Relaxed structures from a DFT study of an extra F atom in amorphous Ta2N

They can include metastable forms, forms that only their symmetry keeps from distorting, and reference structures, such as a clean host or a free molecule. Many lattices were held, and may come from another functional. Learned potentials proposed many of the starting structures, and made any amorphous part.

A cell of the glass with one added F atom (1 F, 36 N and 72 Ta atoms), relaxed in r2SCAN:
109
Lattice="11.782 -0.0307 0.1631 -0.0304 11.4613 0.0412 0.1618 0.0413 11.2557" pbc="T T T"
Ta 4.85 3.306 0.223
N 9.008 3.892 0.156
Ta 5.449 0.328 0.28
Ta 1.902 2.422 0.272
Ta 1.92 7.014 0.418
Ta 10.648 2.25 0.54
Ta 3.342 9.468 0.609
Ta 0.348 4.582 0.662
Ta 6.318 9.165 0.813
N 6.176 6.676 0.94
Ta 9.267 9.462 0.97
Ta 7.533 2.479 1.081
Ta 10.838 7.238 1.436
N 5.458 1.899 1.631
Ta 0.67 11.333 1.599
Ta 3.044 4.777 1.732
Ta 9.412 4.734 1.991
Ta 3.414 0.856 2.18
Ta 4.422 7.319 2.184
Ta 9.116 0.548 2.266
N 2.857 2.805 2.255
Ta 7.723 7.076 2.27
N 6.248 10.621 2.261
N 11.047 1.34 2.395
N 2.485 10.439 2.412
N 2.455 6.604 2.535
N 9.508 8.279 2.688
N 11.181 4.081 2.84
Ta 5.755 5.034 2.759
Ta 1.716 8.542 2.803
Ta 0.873 2.708 2.914
Ta 0.541 5.854 3.197
Ta 6.156 0.929 3.348
Ta 4.591 9.854 3.357
Ta 7.72 9.768 3.528
Ta 10.916 9.467 3.644
N 8.754 5.177 3.9
Ta 7.587 3.4 4.1
N 9.431 10.865 4.096
Ta 3.578 3.188 4.234
N 5.593 3.292 4.307
Ta 11.092 0.749 4.359
Ta 9.872 6.929 4.366
N 7.85 7.69 4.421
Ta 1.602 10.649 4.401
Ta 3.101 6.182 4.487
Ta 5.797 7.636 4.616
Ta 10.274 3.915 4.832
N 0.076 2.537 5.022
Ta 3.924 0.565 5.053
Ta 8.474 0.929 5.205
N 11.376 5.813 5.339
N 10.426 8.604 5.531
Ta 1.057 4.377 5.737
Ta 7.822 5.821 5.703
Ta 0.651 7.752 5.763
N 3.2 4.476 5.9
Ta 5.305 4.884 5.862
Ta 3.451 8.979 5.936
N 4.366 6.96 5.978
Ta 6.216 10.453 5.977
Ta 1.454 1.288 6.157
Ta 5.883 1.933 6.24
Ta 8.393 8.523 6.433
N 2.54 10.918 6.37
N 8.387 10.603 6.508
Ta 10.512 10.489 6.615
Ta 10.783 2.226 7.118
Ta 8.066 3.402 7.057
Ta 10.473 5.582 7.313
N 1.197 2.951 7.367
Ta 3.048 6.085 7.412
N 1.996 8.122 7.414
Ta 5.771 7.523 7.49
N 11.861 0.366 7.609
Ta 3.35 3.101 7.618
N 4.786 9.408 7.697
N 6.275 0.233 7.762
Ta 4.092 11.372 7.827
Ta 1.269 10.164 7.879
Ta 8.381 0.625 7.959
N 7.581 8.355 8.386
Ta 5.608 4.825 8.627
Ta 8.046 6.258 8.616
Ta 0.474 4.196 8.797
Ta 0.663 7.209 8.829
N 7.469 4.083 9.069
Ta 6.027 1.904 9.175
Ta 3.269 8.625 9.203
Ta 6.403 10.006 9.215
Ta 9.494 8.873 9.261
N 4.421 3.32 9.43
Ta 11.152 0.43 9.516
F 2.396 1.92 9.458
Ta 9.258 2.969 9.507
N 4.646 0.256 9.749
Ta 2.913 4.913 9.975
Ta 2.425 11.391 10.213
N 0.91 5.763 10.29
Ta 10.08 5.836 10.345
N 5.071 8.917 10.434
N 10.856 7.705 10.457
N 10.366 10.371 10.632
Ta 8.492 0.216 10.662
Ta 4.892 6.753 10.659
N 8.007 9.495 10.666
Ta 0.458 9.3 10.775
N 0.602 1.012 10.961
Ta 7.27 4.997 11.112

A cell of the glass after its guest was taken out (36 N and 72 Ta atoms), relaxed in r2SCAN:
108
Lattice="11.782 -0.0307 0.1631 -0.0304 11.4613 0.0412 0.1618 0.0413 11.2557" pbc="T T T"
N 8.961 3.904 0.146
Ta 4.791 3.239 0.236
Ta 5.481 0.299 0.301
Ta 1.846 2.447 0.291
Ta 1.928 7.011 0.394
Ta 10.593 2.294 0.526
Ta 3.326 9.494 0.604
Ta 0.334 4.611 0.689
Ta 6.334 9.163 0.808
N 6.151 6.664 0.934
Ta 9.293 9.465 0.958
Ta 7.511 2.481 1.072
Ta 10.85 7.25 1.443
N 5.448 1.877 1.64
Ta 0.651 11.33 1.573
Ta 3.047 4.794 1.739
Ta 9.398 4.733 1.984
Ta 3.413 0.849 2.158
N 2.885 2.813 2.242
Ta 4.424 7.315 2.176
Ta 9.11 0.545 2.253
Ta 7.717 7.079 2.272
N 6.256 10.616 2.26
N 11.038 1.34 2.366
N 2.468 10.446 2.416
N 2.452 6.616 2.532
N 9.503 8.283 2.689
Ta 5.752 5.039 2.759
Ta 1.712 8.546 2.796
Ta 0.874 2.707 2.87
N 11.179 4.093 2.852
Ta 0.539 5.864 3.21
Ta 6.154 0.918 3.35
Ta 4.591 9.848 3.354
Ta 7.727 9.763 3.521
Ta 10.914 9.468 3.655
N 8.761 5.167 3.903
Ta 7.578 3.4 4.091
N 9.44 10.875 4.093
Ta 3.568 3.193 4.227
Ta 11.107 0.761 4.343
N 5.583 3.292 4.312
Ta 9.87 6.927 4.369
N 7.848 7.686 4.425
Ta 1.605 10.656 4.396
Ta 3.103 6.18 4.488
Ta 5.794 7.642 4.62
Ta 10.275 3.901 4.829
N 0.11 2.536 5.013
Ta 3.928 0.562 5.053
Ta 8.48 0.936 5.197
N 11.371 5.805 5.354
N 10.424 8.598 5.536
Ta 7.816 5.814 5.691
Ta 1.043 4.361 5.759
Ta 0.646 7.758 5.772
N 3.187 4.479 5.908
Ta 5.297 4.881 5.869
N 4.357 6.954 5.982
Ta 3.457 8.985 5.951
Ta 6.218 10.456 5.995
Ta 1.466 1.27 6.185
Ta 5.896 1.934 6.224
Ta 8.392 8.517 6.438
N 2.551 10.92 6.384
N 8.393 10.593 6.501
Ta 10.528 10.489 6.599
Ta 10.786 2.217 7.105
Ta 8.063 3.404 7.056
Ta 10.458 5.568 7.316
N 1.189 2.936 7.387
Ta 3.058 6.076 7.437
N 1.991 8.119 7.414
Ta 5.757 7.52 7.494
N 11.86 0.353 7.617
Ta 3.361 3.062 7.593
N 4.796 9.438 7.693
N 6.289 0.243 7.768
Ta 4.098 11.443 7.847
Ta 8.396 0.62 7.941
Ta 1.278 10.158 7.885
N 7.576 8.337 8.387
Ta 5.566 4.796 8.648
Ta 8.019 6.23 8.624
Ta 0.453 4.147 8.823
Ta 0.667 7.196 8.831
N 7.432 4.057 9.069
Ta 6.095 1.938 9.188
Ta 3.277 8.65 9.186
Ta 6.416 9.994 9.197
Ta 9.495 8.847 9.26
N 4.383 3.238 9.427
Ta 11.197 0.447 9.534
Ta 9.269 2.979 9.478
N 4.695 0.304 9.761
Ta 2.877 4.819 9.973
Ta 2.621 0.095 10.268
N 0.901 5.744 10.288
Ta 10.068 5.828 10.356
N 5.071 8.951 10.448
N 10.854 7.706 10.475
Ta 8.514 0.204 10.649
Ta 4.86 6.758 10.622
N 10.382 10.378 10.613
Ta 0.489 9.303 10.739
N 8.024 9.478 10.662
N 0.63 1.087 10.924
Ta 7.221 5.003 11.119

A cell of the glass with one added F atom (1 F, 36 N and 72 Ta atoms), relaxed in r2SCAN:
109
Lattice="11.782 -0.0307 0.1631 -0.0304 11.4613 0.0412 0.1618 0.0413 11.2557" pbc="T T T"
Ta 4.791 3.2 0.139
Ta 5.5 0.299 0.314
Ta 1.86 2.356 0.308
Ta 1.931 6.998 0.377
Ta 10.605 2.291 0.488
Ta 3.366 9.464 0.601
Ta 0.328 4.616 0.666
N 6.155 6.617 0.922
Ta 6.363 9.098 0.885
Ta 9.295 9.422 0.922
Ta 7.509 2.484 1.055
Ta 10.866 7.221 1.404
Ta 0.65 11.265 1.54
N 5.454 1.878 1.647
Ta 3.026 4.716 1.702
Ta 9.394 4.714 1.927
Ta 3.395 0.825 2.112
Ta 4.422 7.285 2.137
Ta 9.099 0.504 2.182
N 6.24 10.626 2.227
N 11.023 1.305 2.316
N 2.802 2.767 2.306
Ta 7.741 7.057 2.262
N 2.483 10.425 2.441
N 2.461 6.583 2.487
N 9.537 8.242 2.646
Ta 5.724 5.004 2.707
N 11.148 4.089 2.815
Ta 1.689 8.525 2.756
Ta 0.816 2.711 2.882
Ta 0.551 5.833 3.193
Ta 4.558 9.871 3.339
Ta 6.109 0.918 3.35
Ta 7.707 9.766 3.488
Ta 10.904 9.454 3.622
N 8.747 5.177 3.819
Ta 7.567 3.399 4.022
N 9.403 10.87 4.033
Ta 3.553 3.134 4.233
Ta 11.06 0.721 4.293
N 5.565 3.273 4.269
Ta 9.887 6.902 4.319
N 7.851 7.694 4.361
Ta 1.578 10.609 4.41
Ta 3.101 6.21 4.454
Ta 5.777 7.632 4.564
Ta 10.228 3.893 4.783
N 11.793 2.507 5.137
Ta 3.947 0.528 5.183
Ta 8.44 0.906 5.191
N 11.377 5.771 5.303
N 10.423 8.599 5.49
Ta 7.803 5.801 5.603
Ta 1.069 4.344 5.698
Ta 5.306 4.888 5.808
Ta 0.639 7.784 5.774
N 3.195 4.511 5.86
N 4.36 6.982 5.935
Ta 6.223 10.418 5.936
Ta 1.405 1.301 6.035
Ta 3.469 9.034 6.046
Ta 5.899 1.997 6.153
Ta 8.423 8.479 6.348
N 2.555 11.003 6.45
N 8.35 10.581 6.47
Ta 10.482 10.449 6.619
Ta 8.104 3.381 6.995
Ta 10.737 2.186 7.062
N 1.248 2.909 7.332
Ta 10.529 5.536 7.275
Ta 3.036 6.121 7.369
Ta 5.784 7.533 7.421
N 2.024 8.112 7.44
Ta 3.442 3.109 7.512
N 11.844 0.388 7.571
N 4.926 9.534 7.66
Ta 1.216 10.124 7.724
Ta 8.164 0.565 7.931
Ta 4.76 0.096 8.1
N 7.718 8.229 8.262
F 3.02 1.262 8.543
Ta 8.1 6.159 8.485
Ta 5.545 4.946 8.616
Ta 0.473 4.115 8.766
Ta 0.715 7.212 8.857
N 7.476 4.167 8.983
Ta 3.354 8.822 9.14
Ta 9.603 8.823 9.183
Ta 6.523 9.615 9.239
Ta 6.417 2.358 9.329
N 4.398 3.366 9.337
Ta 9.355 2.967 9.414
N 6.341 0.267 9.483
Ta 11.128 0.418 9.477
Ta 2.894 4.833 9.944
N 0.89 5.715 10.254
Ta 10.118 5.768 10.325
Ta 2.449 11.386 10.254
N 10.837 7.663 10.461
N 5.08 8.906 10.513
Ta 8.399 0.122 10.59
Ta 4.839 6.733 10.607
N 10.345 10.338 10.555
N 8.043 9.357 10.668
N 0.611 1.098 10.834
Ta 0.504 9.283 10.776
Ta 7.258 5.036 11.059
N 3.789 1.375 11.183
N 9.128 3.916 11.343

A cell of the glass after its guest was taken out (36 N and 72 Ta atoms), relaxed in r2SCAN:
108
Lattice="11.782 -0.0307 0.1631 -0.0304 11.4613 0.0412 0.1618 0.0413 11.2557" pbc="T T T"
Ta 4.799 3.203 0.132
Ta 5.435 0.3 0.19
Ta 1.848 2.393 0.296
Ta 1.942 7.006 0.373
Ta 10.607 2.282 0.512
Ta 3.335 9.49 0.587
Ta 0.321 4.623 0.678
N 6.156 6.647 0.905
Ta 6.364 9.096 0.878
Ta 9.294 9.437 0.924
Ta 7.504 2.445 1.052
Ta 10.871 7.224 1.41
N 5.451 1.812 1.603
Ta 0.647 11.283 1.553
Ta 3.037 4.722 1.696
Ta 9.388 4.705 1.949
Ta 3.413 0.822 2.1
Ta 4.427 7.28 2.136
Ta 9.113 0.501 2.219
Ta 7.751 7.067 2.239
N 6.214 10.603 2.206
N 2.814 2.77 2.293
N 11.036 1.304 2.351
N 2.489 10.427 2.422
N 2.463 6.584 2.483
N 9.539 8.251 2.649
Ta 5.74 5 2.708
N 11.155 4.08 2.833
Ta 1.708 8.527 2.774
Ta 0.833 2.705 2.884
Ta 0.558 5.832 3.193
Ta 6.139 0.883 3.323
Ta 4.558 9.843 3.352
Ta 7.71 9.768 3.49
Ta 10.917 9.456 3.626
N 8.771 5.148 3.857
Ta 7.582 3.391 4.024
N 9.432 10.854 4.091
Ta 3.56 3.155 4.221
Ta 11.098 0.733 4.333
N 5.571 3.292 4.265
Ta 9.893 6.893 4.321
Ta 3.098 6.193 4.45
N 7.861 7.669 4.356
Ta 1.614 10.646 4.405
Ta 5.794 7.625 4.562
Ta 10.252 3.872 4.818
N 0.081 2.499 5.012
Ta 3.955 0.552 5.141
Ta 8.448 0.906 5.202
N 11.388 5.78 5.31
N 10.443 8.578 5.495
Ta 7.813 5.79 5.627
Ta 1.058 4.323 5.723
Ta 5.291 4.912 5.816
Ta 0.665 7.781 5.756
N 3.185 4.495 5.862
N 4.364 6.97 5.933
Ta 6.221 10.409 5.909
Ta 3.473 9.018 6.001
Ta 5.899 2.013 6.122
Ta 1.487 1.268 6.191
Ta 8.426 8.476 6.341
N 2.602 10.954 6.429
N 8.318 10.566 6.512
Ta 10.474 10.46 6.593
Ta 8.104 3.381 7.007
Ta 10.745 2.185 7.085
Ta 10.528 5.553 7.276
N 1.202 2.926 7.38
Ta 3.023 6.114 7.367
Ta 5.79 7.527 7.432
N 2.015 8.128 7.423
Ta 3.435 3.089 7.538
N 11.806 0.337 7.568
N 4.894 9.499 7.677
Ta 1.273 10.173 7.806
Ta 8.192 0.592 7.919
Ta 4.523 0.07 7.987
N 7.709 8.239 8.257
Ta 8.1 6.175 8.524
Ta 5.558 4.937 8.59
Ta 0.456 4.116 8.818
Ta 0.704 7.204 8.843
N 7.478 4.152 8.992
Ta 3.341 8.752 9.153
Ta 9.588 8.82 9.19
Ta 6.505 9.642 9.224
Ta 6.36 2.336 9.278
N 4.381 3.361 9.338
N 6.272 0.267 9.368
Ta 9.338 2.965 9.443
Ta 11.136 0.421 9.495
Ta 2.896 4.866 9.934
Ta 2.453 11.479 10.183
N 0.894 5.728 10.265
Ta 10.098 5.801 10.347
N 10.861 7.684 10.457
N 5.072 8.985 10.519
Ta 8.391 0.144 10.589
Ta 4.869 6.769 10.577
N 10.358 10.339 10.558
N 8.034 9.386 10.658
Ta 0.512 9.278 10.766
N 0.615 1.088 10.865
Ta 7.252 5.007 11.048
N 3.757 1.423 11.128
N 9.126 3.91 11.366

A cell of the glass with one added F atom (1 F, 36 N and 72 Ta atoms), relaxed in r2SCAN:
109
Lattice="11.782 -0.0307 0.1631 -0.0304 11.4613 0.0412 0.1618 0.0413 11.2557" pbc="T T T"
Ta 4.801 3.191 0.144
Ta 5.464 0.292 0.341
Ta 1.929 2.375 0.332
Ta 10.707 2.235 0.354
Ta 1.945 7.001 0.412
Ta 3.456 9.411 0.54
Ta 0.349 4.606 0.684
Ta 6.374 8.997 0.796
Ta 9.293 9.447 0.922
Ta 7.56 2.478 1.029
N 6.224 6.639 0.96
Ta 10.88 7.233 1.389
Ta 0.693 11.268 1.563
N 5.546 1.943 1.661
Ta 3.06 4.749 1.708
Ta 9.442 4.683 1.915
Ta 9.17 0.531 2.204
Ta 3.408 0.833 2.207
Ta 4.457 7.284 2.181
N 6.3 10.575 2.154
N 11.075 1.344 2.275
N 2.848 2.791 2.308
Ta 7.788 7.033 2.283
N 2.508 10.415 2.417
N 2.488 6.597 2.515
N 9.571 8.259 2.649
Ta 5.77 5.018 2.684
N 11.21 4.116 2.832
Ta 1.751 8.544 2.792
Ta 0.846 2.71 2.878
Ta 0.592 5.851 3.217
Ta 6.185 0.901 3.308
Ta 4.603 9.883 3.281
Ta 7.755 9.773 3.466
Ta 10.941 9.486 3.606
N 8.787 5.207 3.792
Ta 7.603 3.418 4.035
N 9.473 10.879 4.061
Ta 3.59 3.199 4.212
Ta 11.131 0.791 4.31
N 5.604 3.334 4.275
Ta 9.933 6.924 4.334
N 7.889 7.724 4.403
Ta 1.615 10.694 4.416
Ta 3.155 6.235 4.477
Ta 5.823 7.666 4.604
Ta 10.275 3.897 4.772
Ta 3.97 0.571 5.067
Ta 8.499 0.938 5.139
N 0.069 2.561 5.117
N 11.408 5.766 5.336
N 10.46 8.6 5.49
Ta 7.87 5.821 5.592
Ta 1.12 4.336 5.783
N 3.266 4.559 5.849
Ta 5.397 4.922 5.814
Ta 0.661 7.769 5.773
N 4.425 7.029 5.99
Ta 3.447 9.019 5.953
Ta 6.226 10.469 5.995
Ta 1.504 1.418 6.141
Ta 5.932 1.967 6.148
Ta 8.43 8.47 6.428
N 8.359 10.564 6.415
N 2.564 10.992 6.407
Ta 10.521 10.473 6.53
Ta 8.101 3.402 6.951
Ta 10.7 2.195 7.13
Ta 10.495 5.549 7.281
Ta 3.549 3.148 7.439
Ta 3.094 6.114 7.382
N 2.034 8.103 7.415
N 11.875 0.367 7.498
Ta 5.775 7.625 7.55
N 4.818 9.507 7.706
Ta 1.235 10.098 7.749
N 6.213 0.321 7.834
Ta 4.096 11.462 7.828
Ta 8.314 0.551 7.869
N 7.647 8.243 8.324
F 2.578 1.445 8.391
Ta 8.053 6.158 8.494
Ta 5.541 4.877 8.65
Ta 0.439 4.157 8.793
Ta 0.697 7.182 8.817
N 7.389 4.051 8.989
Ta 6.243 2.076 9.161
Ta 3.271 8.658 9.171
Ta 9.491 8.841 9.24
N 11.147 2.429 9.257
Ta 11.265 0.35 9.44
N 4.386 3.276 9.355
Ta 9.101 2.921 9.47
Ta 6.235 10.22 9.457
Ta 2.885 4.831 9.926
Ta 2.541 11.349 10.223
N 0.93 5.72 10.261
Ta 10.092 5.82 10.294
N 5.187 8.611 10.318
N 10.864 7.683 10.409
Ta 8.567 0.238 10.606
N 7.98 9.592 10.629
N 10.412 10.333 10.585
Ta 4.876 6.613 10.714
Ta 0.505 9.262 10.756
N 0.738 0.992 10.898
Ta 7.299 4.986 11.04
N 3.806 1.339 11.251
N 9.21 3.926 11.317

A cell of the glass after its guest was taken out (36 N and 72 Ta atoms), relaxed in r2SCAN:
108
Lattice="11.782 -0.0307 0.1631 -0.0304 11.4613 0.0412 0.1618 0.0413 11.2557" pbc="T T T"
Ta 4.808 3.196 0.196
Ta 1.935 2.386 0.305
Ta 5.496 0.29 0.39
Ta 10.711 2.243 0.351
Ta 1.951 7.016 0.406
Ta 3.449 9.42 0.531
Ta 0.352 4.614 0.679
Ta 6.379 8.988 0.785
Ta 9.307 9.448 0.91
Ta 7.576 2.477 1.027
N 6.228 6.639 0.962
Ta 10.888 7.237 1.385
Ta 0.684 11.285 1.548
N 5.579 1.959 1.695
Ta 3.057 4.765 1.72
Ta 9.447 4.685 1.915
N 6.316 10.569 2.14
Ta 9.179 0.53 2.214
Ta 3.405 0.853 2.234
Ta 4.458 7.286 2.184
N 11.08 1.35 2.285
N 2.864 2.808 2.31
Ta 7.802 7.04 2.279
N 2.501 10.422 2.364
N 2.491 6.606 2.525
N 9.578 8.267 2.648
Ta 5.778 5.036 2.709
N 11.217 4.116 2.837
Ta 1.763 8.549 2.791
Ta 0.853 2.706 2.866
Ta 0.6 5.849 3.22
Ta 6.209 0.886 3.314
Ta 4.616 9.893 3.255
Ta 7.767 9.767 3.456
Ta 10.952 9.485 3.603
N 8.794 5.193 3.794
Ta 7.598 3.42 4.053
N 9.494 10.87 4.087
Ta 3.587 3.215 4.228
Ta 11.14 0.811 4.325
N 5.601 3.348 4.303
Ta 9.94 6.915 4.332
N 7.895 7.716 4.398
Ta 1.621 10.723 4.368
Ta 3.156 6.218 4.49
Ta 5.829 7.663 4.599
Ta 10.281 3.897 4.785
Ta 3.957 0.588 5.033
Ta 8.495 0.933 5.139
N 0.096 2.55 5.148
N 11.419 5.753 5.335
N 10.467 8.585 5.485
Ta 7.873 5.811 5.595
Ta 1.133 4.323 5.796
Ta 5.378 4.923 5.848
Ta 0.66 7.754 5.767
N 3.268 4.536 5.894
Ta 3.437 9.005 5.915
N 4.426 7.024 5.997
Ta 6.211 10.447 5.995
Ta 5.927 1.955 6.152
Ta 1.544 1.401 6.263
N 2.533 10.961 6.317
Ta 8.432 8.458 6.418
N 8.325 10.553 6.42
Ta 10.49 10.473 6.494
Ta 8.089 3.389 6.955
Ta 10.686 2.196 7.142
Ta 10.509 5.544 7.285
Ta 3.091 6.114 7.402
N 2.033 8.13 7.404
N 11.81 0.335 7.48
Ta 3.513 3.067 7.506
Ta 5.777 7.624 7.549
Ta 4.061 0.018 7.71
N 4.806 9.485 7.662
N 6.176 0.323 7.823
Ta 1.242 10.157 7.765
Ta 8.281 0.546 7.865
N 7.657 8.214 8.311
Ta 8.054 6.138 8.475
Ta 5.525 4.882 8.695
Ta 0.47 4.109 8.793
Ta 0.709 7.19 8.809
N 7.367 4.037 8.997
Ta 6.145 2.045 9.142
Ta 3.293 8.703 9.144
Ta 9.475 8.828 9.242
N 11.106 2.432 9.275
N 4.386 3.289 9.41
Ta 11.284 0.36 9.45
Ta 9.062 2.894 9.483
Ta 6.187 10.25 9.46
Ta 2.881 4.828 9.939
Ta 2.635 11.444 10.129
N 0.909 5.712 10.244
Ta 10.122 5.814 10.279
N 5.185 8.619 10.299
N 10.869 7.695 10.41
Ta 8.554 0.227 10.6
N 7.97 9.58 10.612
N 10.408 10.341 10.566
Ta 4.877 6.63 10.726
Ta 0.518 9.275 10.709
N 0.749 0.99 10.891
Ta 7.313 4.993 11.047
N 3.827 1.344 11.294
N 9.224 3.93 11.308

A cell of the glass with one added F atom (1 F, 36 N and 72 Ta atoms), relaxed in r2SCAN:
109
Lattice="11.782 -0.0307 0.1631 -0.0304 11.4613 0.0412 0.1618 0.0413 11.2557" pbc="T T T"
Ta 4.807 3.183 0.131
Ta 1.88 2.382 0.314
Ta 5.442 0.291 0.393
Ta 1.928 6.98 0.398
Ta 10.612 2.289 0.505
Ta 3.445 9.389 0.572
Ta 0.335 4.613 0.681
Ta 6.361 9.008 0.809
Ta 9.265 9.451 0.933
N 6.191 6.65 0.963
Ta 7.542 2.514 1.066
Ta 10.872 7.244 1.417
Ta 0.653 11.259 1.542
N 5.539 1.969 1.683
Ta 3.045 4.722 1.721
Ta 9.41 4.734 1.946
Ta 9.111 0.513 2.198
Ta 3.338 0.814 2.201
Ta 4.431 7.276 2.185
N 6.276 10.59 2.179
N 11.044 1.306 2.319
N 2.808 2.777 2.331
Ta 7.756 7.052 2.289
N 2.471 10.386 2.419
N 2.468 6.57 2.527
Ta 5.756 5.011 2.698
N 9.537 8.255 2.65
N 11.162 4.104 2.829
Ta 1.702 8.514 2.761
Ta 0.825 2.713 2.885
Ta 0.557 5.842 3.208
Ta 4.578 9.88 3.298
Ta 6.128 0.925 3.352
Ta 7.702 9.774 3.506
Ta 10.902 9.46 3.634
N 8.745 5.208 3.832
N 9.405 10.864 4.041
Ta 7.574 3.405 4.076
Ta 3.582 3.17 4.243
Ta 11.073 0.727 4.304
N 5.586 3.293 4.306
Ta 9.887 6.932 4.348
N 7.853 7.723 4.408
Ta 1.603 10.596 4.417
Ta 3.129 6.208 4.49
Ta 5.787 7.657 4.617
Ta 10.243 3.911 4.792
Ta 3.943 0.558 5.111
N 11.813 2.524 5.129
Ta 8.471 0.928 5.173
N 11.378 5.795 5.327
N 10.43 8.604 5.517
Ta 7.825 5.816 5.625
Ta 1.075 4.374 5.716
Ta 0.646 7.767 5.784
N 3.218 4.522 5.885
Ta 5.344 4.882 5.851
Ta 1.401 1.306 6.03
N 4.408 7.005 6.01
Ta 3.439 9.006 5.973
Ta 6.219 10.453 6.005
Ta 5.938 1.934 6.242
Ta 8.413 8.473 6.446
N 8.357 10.566 6.448
N 2.542 10.967 6.441
Ta 10.516 10.447 6.619
Ta 8.113 3.405 7
Ta 10.781 2.199 7.059
N 1.226 2.934 7.316
Ta 10.498 5.524 7.298
N 0.114 0.414 7.421
Ta 3.087 6.107 7.41
N 2.027 8.093 7.434
Ta 3.397 3.114 7.528
Ta 5.767 7.591 7.578
N 4.837 9.494 7.704
Ta 1.208 10.081 7.793
N 6.216 0.351 7.881
Ta 8.35 0.579 7.91
Ta 4.11 11.421 7.859
N 7.645 8.235 8.341
Ta 8.076 6.15 8.521
F 2.802 1.359 8.662
Ta 5.572 4.824 8.651
Ta 0.463 4.084 8.803
Ta 0.681 7.151 8.814
N 7.475 4.062 9.021
Ta 3.253 8.657 9.197
Ta 9.48 8.862 9.248
Ta 6.452 2.147 9.292
N 4.397 3.279 9.337
Ta 9.352 2.969 9.432
Ta 11.203 0.424 9.488
Ta 6.233 10.224 9.473
Ta 2.869 4.823 9.927
N 0.874 5.708 10.264
Ta 10.113 5.804 10.33
N 5.181 8.611 10.315
Ta 2.532 11.342 10.306
N 10.856 7.686 10.418
Ta 8.553 0.255 10.63
N 7.962 9.607 10.641
N 10.379 10.36 10.594
Ta 4.862 6.605 10.699
Ta 0.467 9.274 10.721
N 0.661 1.084 10.868
Ta 7.297 5.006 11.059
N 3.793 1.358 11.29
N 9.172 3.944 11.356

A cell of the glass with one added F atom (1 F, 36 N and 72 Ta atoms), relaxed in r2SCAN:
109
Lattice="11.5272 -0.1312 -0.1711 -0.134 11.6302 0.1434 -0.1839 0.1497 11.1985" pbc="T T T"
N 4.273 2.081 0.042
N 0.583 0.187 0.177
Ta 1.88 1.945 0.251
Ta 11.112 6.777 0.287
Ta 10.645 3.827 0.409
Ta 6.738 7.93 0.471
Ta 4.42 6.274 0.584
N 8.552 3.699 0.651
N 5.181 4.392 0.792
Ta 2.251 8.265 0.792
Ta 1.802 4.978 0.901
N 8.922 7.579 0.868
Ta 5.82 1.063 1.03
Ta 4.702 10.09 0.959
Ta 10.694 1.142 1.141
N 0.214 8.738 1.215
N 2.697 10.317 1.568
Ta 8.629 5.66 1.659
Ta 3.81 3.222 1.812
N 4.131 7.934 1.839
Ta 8.361 11.354 1.924
Ta 0.653 10.679 2.058
Ta 8.137 2.54 2.341
N 10.528 3.132 2.39
Ta 8.417 8.61 2.665
Ta 3.146 0.384 2.793
N 7.026 0.843 2.824
Ta 5.991 4.776 2.764
N 2.239 4.281 2.902
Ta 3.262 6.158 3.025
Ta 0.982 2.539 3.055
Ta 0.188 5.176 3.116
Ta 0.572 7.899 3.13
Ta 5.891 7.687 3.281
Ta 3.277 9.127 3.349
Ta 6.116 10.534 3.335
N 8.013 4.439 3.497
N 11.194 9.785 3.45
Ta 5.422 1.872 3.705
Ta 10.55 0.106 4.029
N 8.537 10.482 4.064
Ta 9.761 3.411 4.385
Ta 8.173 6.343 4.499
N 3.744 1.294 4.728
Ta 3.245 3.656 4.674
N 11.376 1.94 4.827
Ta 10.046 8.924 4.919
Ta 7.722 0.742 4.991
Ta 1.241 10.044 5.053
Ta 2.348 6.912 5.273
N 0.478 8.085 5.333
Ta 4.278 10.901 5.273
Ta 1.765 1.148 5.4
Ta 6.81 3.644 5.358
Ta 5.008 5.82 5.389
Ta 10.922 6.143 5.387
N 6.304 7.468 5.451
N 3.043 9.082 5.679
Ta 7.324 9.262 5.748
N 8.443 2.502 6.004
N 4.73 3.984 6.272
Ta 0.493 3.794 6.427
Ta 4.559 1.851 6.604
N 2.49 2.852 6.55
N 9.287 9.762 6.595
Ta 10.165 1.57 6.683
N 1.135 5.887 6.744
Ta 4.664 8.309 6.778
Ta 9.197 4.36 6.973
Ta 11.231 10.617 7.104
Ta 7.263 6.468 7.198
Ta 1.438 8.135 7.4
Ta 2.87 4.799 7.454
Ta 5.764 11.023 7.537
Ta 2.662 10.765 7.619
Ta 7.334 1.844 7.804
Ta 9.493 8.083 7.784
N 0.145 2.373 8.131
Ta 5.773 4.055 8.144
Ta 8.542 10.934 8.057
N 9.164 6.038 8.17
Ta 11.257 5.963 8.232
N 3.264 7.354 8.232
Ta 2.177 1.67 8.322
N 9.169 1.309 8.67
Ta 6.817 8.849 8.878
N 1.079 11.368 8.857
N 6.884 5.535 9.092
Ta 5 6.522 9.122
N 10.263 10.374 9.228
Ta 11.049 0.751 9.348
Ta 4.526 1.121 9.532
N 6.859 2.918 9.527
Ta 0.812 3.803 9.456
F 9.581 3.752 9.588
Ta 3.788 9.059 9.55
Ta 0.452 9.226 9.566
N 10.238 7.799 9.748
Ta 2.116 6.597 9.837
Ta 8.314 6.754 9.999
Ta 3.62 4.032 10.197
Ta 6.661 11.215 10.424
N 0.201 5.5 10.466
Ta 8.398 2.021 10.584
N 5.589 9.478 10.571
Ta 2.173 11.143 10.708
Ta 9.111 9.548 10.814
Ta 6.647 4.56 10.913
N 8.762 11.614 11.149
